Relaxed surfaces of Ba2TiPbO6 (Fm-3m)

Miller indices refer to the conventional cell with roughly a = 8.3 Å. A slab's termination, or an adsorbate's site, needn't be the most stable one. Unless it was free, the lattice is the bulk crystal's, which may come from another functional.

A (100) slab (4 Ba, 12 O, 2 Pb and 2 Ti atoms), relaxed in r2SCAN with the first 10 atoms held:
20
Lattice="5.8466 0 0 0 5.8466 0 0 0 22.0979" pbc="T T F"
O 0 0 9.87
Ba 2.923 0 9.967
Ba 0 2.923 9.967
O 2.923 2.923 10.064
Pb 0 0 12.034
O 1.53 1.53 12.034
O 4.317 1.53 12.034
Ti 2.923 2.923 12.034
O 1.53 4.317 12.034
O 4.317 4.317 12.034
O 4.399 1.426 7.915
Pb 2.934 2.935 7.894
O 1.43 4.401 7.916
Ti 0.009 0.008 8.039
O 1.33 1.332 7.967
O 4.513 4.509 7.976
Ba 2.924 0 13.925
Ba 0.002 2.924 13.925
O 2.922 2.923 13.948
O 0.001 0 14.171

A (100) slab (4 Ba, 12 O, 2 Pb and 2 Ti atoms), relaxed in r2SCAN with the first 10 atoms held:
20
Lattice="5.8466 0 0 0 5.8466 0 0 0 22.0979" pbc="T T F"
O 0 0 8.637
Ba 2.923 0 8.734
Ba 0 2.923 8.734
O 2.923 2.923 8.83
Pb 0 0 10.801
O 1.53 1.53 10.801
O 4.317 1.53 10.801
Ti 2.923 2.923 10.801
O 1.53 4.317 10.801
O 4.317 4.317 10.801
O 1.382 1.38 6.725
O 4.47 1.388 6.725
Pb 2.923 2.923 6.667
O 1.375 4.458 6.724
O 4.464 4.467 6.725
Ti 0 0 6.813
Ba 2.923 0 12.682
Ba 0 2.923 12.684
O 2.922 2.923 12.711
O 5.843 0 12.936

A (100) slab (4 Ba, 12 O, 2 Pb and 2 Ti atoms), relaxed in r2SCAN with the first 6 atoms held:
20
Lattice="5.8466 0 0 0 5.8466 0 0 0 22.0979" pbc="T T F"
O 1.382 1.38 6.723
O 4.47 1.388 6.722
Pb 2.923 2.923 6.665
O 1.375 4.458 6.721
O 4.464 4.467 6.723
Ti 0 0 6.81
Ba 2.923 0 8.638
Ba 0 2.923 8.638
O 0 0 8.652
O 2.923 2.924 8.81
O 1.523 1.524 10.817
O 4.322 1.522 10.816
O 1.524 4.325 10.817
O 4.324 4.323 10.817
Pb 0 0 10.86
Ti 2.923 2.923 10.852
Ba 2.923 0 12.688
Ba 0 2.923 12.691
O 2.924 2.923 12.731
O 0 0 12.992

A (100) slab with H added as an adsorbate (4 Ba, 1 H, 12 O, 2 Pb and 2 Ti atoms, net moment 1 μB), relaxed in r2SCAN with the first 6 atoms held:
21
Lattice="5.8466 0 0 0 5.8466 0 0 0 22.0979" pbc="T T F"
O 1.382 1.38 6.723
O 4.47 1.388 6.722
Pb 2.923 2.923 6.665
O 1.375 4.458 6.721
O 4.464 4.467 6.723
Ti 0 0 6.81
Ba 5.846 2.924 8.51
Ba 2.923 5.846 8.507
O 5.846 5.846 8.776
O 2.923 2.923 8.917
Ti 2.925 2.925 10.684
Pb 0.002 0.003 10.923
O 1.575 1.577 11.002
O 4.274 4.272 10.997
O 4.282 1.564 11.074
O 1.566 4.284 11.075
Ba 2.923 0.001 12.816
Ba 0.002 2.923 12.817
O 0 5.846 13.049
O 2.921 2.918 13.598
H 2.929 2.929 14.561

A (100) slab with H added as an adsorbate (4 Ba, 1 H, 12 O, 2 Pb and 2 Ti atoms, net moment 1 μB), relaxed in r2SCAN with the first 6 atoms held:
21
Lattice="5.8466 0 0 0 5.8466 0 0 0 22.0979" pbc="T T F"
O 1.382 1.38 6.723
O 4.47 1.388 6.722
Pb 2.923 2.923 6.665
O 1.375 4.458 6.721
O 4.464 4.467 6.723
Ti 0 0 6.81
O 0 0 8.628
Ba 2.924 0 8.647
Ba -0.001 2.923 8.648
O 2.919 2.928 8.839
Pb 5.846 0.001 10.811
O 1.568 1.574 10.93
O 4.274 4.276 10.934
O 4.309 1.535 11.025
Ti 2.921 2.925 10.974
O 1.537 4.311 11.051
Ba 2.924 0.009 12.781
Ba 5.836 2.923 12.78
O 2.933 2.911 12.89
O 5.828 0.016 13.669
H 5.828 0.019 14.634

A (100) slab with H added as an adsorbate (4 Ba, 1 H, 12 O, 2 Pb and 2 Ti atoms, net moment 1 μB), relaxed in r2SCAN with the first 4 atoms held:
21
Lattice="5.8466 0 0 0 5.8466 0 0 0 22.0979" pbc="T T F"
O 5.843 0 6.665
Ba 2.923 0 6.919
Ba 0 2.923 6.917
O 2.922 2.923 6.89
Pb 5.844 0.002 8.774
O 1.524 1.561 8.772
Ti 2.902 2.937 8.788
O 1.523 4.346 8.784
O 4.315 4.282 8.81
O 4.318 1.495 8.897
Ba 5.843 2.936 10.934
O 2.816 2.962 10.883
O 0.132 5.748 10.918
Ba 2.934 0.013 10.976
Ti 5.813 0.084 12.765
O 4.468 4.517 12.812
O 1.398 1.2 12.927
O 4.52 1.356 12.866
Pb 2.985 2.901 13.134
O 1.081 4.333 13.473
H 0.427 3.689 13.782

A (100) slab with H added as an adsorbate (4 Ba, 1 H, 12 O, 2 Pb and 2 Ti atoms, net moment 1 μB), relaxed in r2SCAN with the first 4 atoms held:
21
Lattice="5.8466 0 0 0 5.8466 0 0 0 22.0979" pbc="T T F"
O 5.843 0 6.665
Ba 2.923 0 6.919
Ba 0 2.923 6.917
O 2.922 2.923 6.89
O 1.542 4.339 8.747
Pb 5.843 0.003 8.771
O 1.505 1.544 8.792
Ti 2.901 2.94 8.794
O 4.338 4.297 8.818
O 4.3 1.511 8.887
Ba 2.929 0.013 10.946
Ba 5.844 2.94 10.918
O 2.802 2.991 10.87
O 0.138 5.713 10.922
Ti 5.795 0.082 12.755
O 4.573 1.41 12.769
O 4.432 4.535 12.834
O 1.435 1.167 12.908
Pb 2.96 2.895 13.139
O 1.071 4.331 13.443
H 0.412 3.71 13.782
